Relaxed structures from a DFT study of one Se atom on free-standing graphene with a single C vacancy

They can include metastable forms, forms that only their symmetry keeps from distorting, and reference structures, such as a clean host or a free molecule. Many lattices were held, and may come from another functional. Learned potentials proposed many of the starting structures, and made any amorphous part.

A sheet (71 C and 1 Se atoms), relaxed in r2SCAN+rVV10:
72
Lattice="14.7365 0 0 -7.3683 12.7622 0 0 0 14" pbc="T T F"
C -1.233 6.38 6.145
C 1.225 6.38 6.146
C -1.232 7.798 6.107
C 1.225 7.798 6.106
C -2.46 8.507 6.147
C -0.003 8.507 6.092
C 2.453 8.507 6.145
C -0.003 9.926 6.106
C -1.232 10.635 6.147
C 1.224 10.635 6.145
C 7.365 0.001 6.191
C 7.365 1.418 6.229
C -2.462 5.673 6.19
C -0.003 5.673 6.183
C 2.455 5.673 6.191
C 4.91 5.671 6.229
C 9.82 5.671 6.228
C 3.682 6.379 6.191
C 11.047 6.379 6.19
C -3.687 7.796 6.191
C 3.68 7.796 6.189
C -2.458 9.924 6.184
C 2.451 9.924 6.181
C -1.229 12.053 6.192
C 1.222 12.053 6.189
C 4.918 0.002 6.296
C 9.811 0.002 6.291
C 4.913 1.42 6.34
C 9.816 1.42 6.335
C 6.137 2.128 6.266
C 8.593 2.129 6.263
C 3.686 3.547 6.339
C 6.139 3.545 6.264
C 8.591 3.545 6.262
C 11.044 3.547 6.336
C -0.003 4.26 6.319
C 2.46 4.26 6.294
C 4.91 4.253 6.265
C 7.365 4.253 6.251
C 9.819 4.252 6.262
C 12.269 4.26 6.292
C 7.365 5.669 6.263
C 6.138 6.379 6.264
C 8.591 6.379 6.263
C 6.137 7.793 6.336
C 8.593 7.793 6.337
C 4.906 8.498 6.291
C 9.823 8.498 6.294
C -3.682 10.631 6.322
C 3.674 10.631 6.316
C -1.24 3.564 6.396
C 1.233 3.564 6.397
C -4.903 9.908 6.399
C 4.896 9.908 6.394
C -3.666 12.05 6.4
C 3.659 12.05 6.394
C 3.685 2.129 6.456
C 11.045 2.128 6.451
C 7.365 8.503 6.453
C 2.475 1.43 6.678
C 12.254 1.43 6.674
C -1.252 2.171 6.682
C 1.244 2.171 6.685
C 7.365 9.899 6.676
C -6.115 10.595 6.686
C 6.107 10.595 6.684
C -4.867 12.756 6.687
C 4.859 12.756 6.682
C -0.004 1.601 6.93
C -5.985 11.961 6.932
C 5.977 11.96 6.93
Se 14.732 0 7.908
